Relaxed surfaces of AlCuPt4 (P21/m)

Miller indices refer to the conventional cell with roughly a = 4.6 Å, b = 5.6 Å, c = 13.4 Å, beta = 86.5°. A slab's termination, or an adsorbate's site, needn't be the most stable one. Unless it was free, the lattice is the bulk crystal's, which may come from another functional.

A (001) slab (4 Al, 4 Cu and 16 Pt atoms), relaxed in r2SCAN:
24
Lattice="4.6211 0 0 0 5.5719 0 0 0 25.1846" pbc="T T F"
Pt 1.512 1.393 7.103
Pt 1.501 4.179 7.138
Pt 3.802 0.008 7.16
Pt 3.802 2.778 7.16
Al 3.045 1.393 9.22
Cu 3.059 4.179 9.27
Pt 0.741 0 9.465
Pt 0.741 2.786 9.465
Pt 2.656 0.009 11.475
Pt 2.656 2.777 11.475
Al 0.31 4.179 11.546
Cu 0.328 1.393 11.581
Al 2.1 1.393 13.638
Cu 2.082 4.179 13.604
Pt 4.375 2.795 13.709
Pt 4.375 5.563 13.709
Pt 1.669 0 15.72
Pt 1.669 2.786 15.72
Cu 3.972 1.393 15.914
Al 3.986 4.179 15.965
Pt 0.909 1.393 18.047
Pt 3.229 2.793 18.024
Pt 3.229 5.564 18.024
Pt 0.898 4.179 18.081

A (001) slab with AlCu3Pt2 beyond the crystal's formula (4 Al, 6 Cu and 14 Pt atoms), relaxed in r2SCAN:
24
Lattice="4.6211 0 0 0 5.5719 0 0 0 25.1846" pbc="T T F"
Pt 1.464 1.393 7.121
Pt 3.752 2.787 7.193
Cu 1.446 4.179 7.21
Pt 3.752 5.571 7.193
Al 3.022 1.393 9.24
Cu 3.041 4.179 9.258
Pt 0.738 2.795 9.461
Pt 0.738 5.563 9.461
Pt 2.659 0.005 11.47
Pt 2.659 2.781 11.47
Cu 0.333 1.393 11.582
Al 0.311 4.179 11.553
Al 2.099 1.393 13.632
Cu 2.077 4.179 13.602
Pt 4.373 2.791 13.714
Pt 4.373 5.567 13.714
Pt 1.672 0.009 15.724
Pt 1.672 2.777 15.724
Cu 3.99 1.393 15.926
Al 4.009 4.179 15.944
Pt 3.28 0.001 17.992
Cu 0.964 1.393 17.975
Pt 3.28 2.785 17.992
Pt 0.946 4.179 18.064

A (001) slab with Al2Pt8 beyond the crystal's formula (16 Al, 14 Cu and 64 Pt atoms), relaxed in r2SCAN:
94
Lattice="4.6211 0 0 0 11.1438 0 0 0 38.5438" pbc="T T F"
Pt 3.8 0.021 7.193
Pt 1.514 1.406 7.158
Pt 3.801 2.809 7.237
Pt 3.801 5.55 7.237
Pt 1.514 6.953 7.158
Pt 3.8 8.338 7.193
Pt 1.492 9.751 7.164
Pt 1.512 4.179 7.266
Al 3.031 1.46 9.257
Al 3.031 6.898 9.258
Cu 3.04 9.751 9.28
Pt 0.714 0.005 9.494
Pt 0.716 2.804 9.492
Pt 0.716 5.554 9.492
Pt 0.714 8.353 9.494
Pt 2.655 0.016 11.468
Pt 2.646 2.795 11.469
Pt 2.646 5.563 11.468
Pt 2.654 8.342 11.468
Cu 0.313 1.406 11.601
Al 0.297 4.179 11.567
Cu 0.313 6.952 11.6
Al 0.298 9.751 11.573
Al 2.084 1.402 13.614
Cu 2.061 4.179 13.602
Al 2.084 6.956 13.613
Cu 2.068 9.751 13.587
Pt 4.356 2.794 13.734
Pt 4.356 5.564 13.733
Pt 4.362 8.36 13.726
Pt 4.362 11.142 13.727
Pt 1.751 0.003 15.72
Pt 1.749 2.781 15.729
Pt 1.749 5.577 15.728
Pt 1.751 8.355 15.719
Cu 4.038 1.392 15.955
Al 4.04 4.179 15.957
Cu 4.038 6.966 15.953
Al 4.043 9.75 15.952
Pt 3.284 -0.001 18.07
Pt 0.986 1.391 18.077
Pt 3.285 2.785 18.073
Pt 0.965 4.18 18.054
Pt 3.285 5.574 18.072
Pt 0.986 6.967 18.077
Pt 3.284 8.357 18.069
Pt 0.964 9.75 18.051
Pt 2.65 1.392 20.49
Pt 0.33 2.786 20.471
Pt 2.629 4.181 20.467
Pt 0.331 5.573 20.474
Pt 2.651 6.965 20.493
Pt 0.331 8.359 20.475
Pt 2.629 9.749 20.467
Pt 0.33 11.142 20.472
Al 4.196 1.392 22.587
Cu 4.198 4.18 22.589
Al 4.193 6.965 22.592
Cu 4.198 9.75 22.591
Pt 1.866 2.791 22.815
Pt 1.864 5.569 22.824
Pt 1.864 8.361 22.825
Pt 1.867 11.139 22.816
Pt 3.88 0.008 24.811
Pt 3.88 2.778 24.81
Pt 3.875 5.574 24.817
Pt 3.875 8.356 24.817
Cu 1.554 1.393 24.942
Al 1.531 4.17 24.93
Al 1.531 9.76 24.931
Cu 1.547 6.964 24.956
Cu 3.302 4.166 26.943
Cu 3.302 9.763 26.944
Al 3.318 1.393 26.977
Al 3.317 6.965 26.97
Pt 0.969 0.009 27.075
Pt 0.969 2.777 27.075
Pt 0.961 5.556 27.075
Pt 0.961 8.373 27.076
Pt 2.901 5.566 29.05
Pt 2.899 0.018 29.052
Pt 2.899 2.768 29.052
Pt 2.901 8.363 29.05
Al 0.585 4.112 29.286
Cu 0.575 6.964 29.264
Al 0.584 9.817 29.286
Pt 4.436 0.022 31.306
Pt 2.103 1.393 31.277
Pt 4.436 2.763 31.306
Pt 2.101 4.166 31.385
Pt 4.436 5.551 31.35
Pt 2.123 6.965 31.38
Pt 4.436 8.378 31.35
Pt 2.101 9.763 31.385

A (001) slab with Cu2Pt6 beyond the crystal's formula (4 Al, 6 Cu and 22 Pt atoms), relaxed in r2SCAN:
32
Lattice="4.6211 0 0 0 5.5719 0 0 0 29.8637" pbc="T T F"
Cu 0.446 1.393 7.135
Pt 2.752 0.024 7.195
Pt 2.752 2.762 7.195
Pt 0.467 4.179 7.152
Al 2.156 1.393 9.266
Cu 2.145 4.179 9.261
Pt 4.457 0.011 9.446
Pt 4.457 2.775 9.446
Pt 1.801 0.004 11.401
Pt 1.801 2.781 11.401
Cu 4.07 1.393 11.617
Al 4.077 4.179 11.594
Pt 1.012 1.393 13.737
Pt 3.313 2.788 13.734
Pt 0.99 4.179 13.713
Pt 3.313 5.57 13.734
Pt 0.302 0.002 16.129
Pt 0.302 2.784 16.129
Pt 2.603 4.179 16.127
Pt 2.625 1.393 16.151
Cu 4.166 4.179 18.247
Al 4.159 1.393 18.269
Pt 1.814 2.79 18.463
Pt 1.814 5.567 18.463
Pt 3.779 2.797 20.418
Pt 3.779 5.561 20.418
Cu 1.47 1.393 20.602
Al 1.459 4.179 20.598
Pt 3.148 1.393 22.712
Pt 0.863 2.81 22.668
Cu 3.17 4.179 22.729
Pt 0.863 5.547 22.668
